Tetragonal CaTl2GeSe4 from first principles

This crystal was modelled from MgTl2SiSe4 (I-42m; itself a constructed crystal) by replacing Mg by Ca, then replacing Si by Ge.

Method
HSE06: hybrid DFT (our DFT code), gave the structure
r2SCAN: meta-GGA DFT (our DFT code), relaxed for itself
MACE-MPA-0: machine-learned potential, relaxed for itself
r2SCAN+rVV10: meta-GGA DFT (VASP), relaxed for itself

Computing times, on virtual CPUs of a shared AMD EPYC server
Method | k-points | One run
HSE06 (our DFT code) | 5×5×5 | 71 s on 4 CPUs
r2SCAN (our DFT code) | 5×5×5 | 61 s on 1 CPU
r2SCAN+rVV10 (VASP) | 5×5×5 | not given
PBE0-1/3 (our DFT code) | 3×3×3 | 2.1 min on 1 CPU
MACE-MPA-0 | n/a | under 1 s on 1 CPU
One run is the wall time to compute the 8-atom cell from scratch, at fixed geometry with those k-points, plus any analysis of its bands, orbitals and charges, which differs between methods. Semilocal runs correct the energies, forces and stresses of PBE0-1/3 (our DFT code) for a coarse k-mesh, and a single run's time leaves them out.

Spin-orbit coupling is left out of the properties listed below, though the crystal holds Tl.

Structure
The crystal is tetragonal, I-42m (No. 121), with a = 8.062 Å, c = 7.137 Å. Its sites are Ca 2a (0, 0, 0); Ge 2b (0, 0, 1/2); Se 8i (0.332, 0.332, 0.198); Tl 4c (0, 1/2, 0). Ge has 4 Se at 2.38 Å.

Properties
Property | Method and value
Band gap (eV) | HSE06 gives 1.40, r2SCAN gives 1.15, r2SCAN+rVV10 gives 1.03
Formation energy (eV/atom) | HSE06 gives −0.824, r2SCAN gives −0.870, MACE-MPA-0 gives −0.752, r2SCAN+rVV10 gives −0.860
Volume per atom (Å³) | HSE06 gives 28.99, r2SCAN gives 28.59, MACE-MPA-0 gives 29.66, r2SCAN+rVV10 gives 27.75
Harmonic-mean electron mass (m_e) | r2SCAN gives 0.614
Harmonic-mean hole mass (m_e) | r2SCAN gives 0.52, r2SCAN+rVV10 gives 0.46
Highest TO phonon at Γ (cm⁻¹) | MACE-MPA-0 gives 235

In HSE06 the gap is direct. Local-orbital PBEsol in the program CP2K disagrees on the band gap, giving 0.46 eV. PBEsol in our DFT code disagrees on the band gap, giving 0.48 eV.

Stability
At 0 K, PBEsol in our DFT code finds almost no stiffness against one strain, though local-orbital PBEsol in the program CP2K finds no imaginary vibration at the zone centre.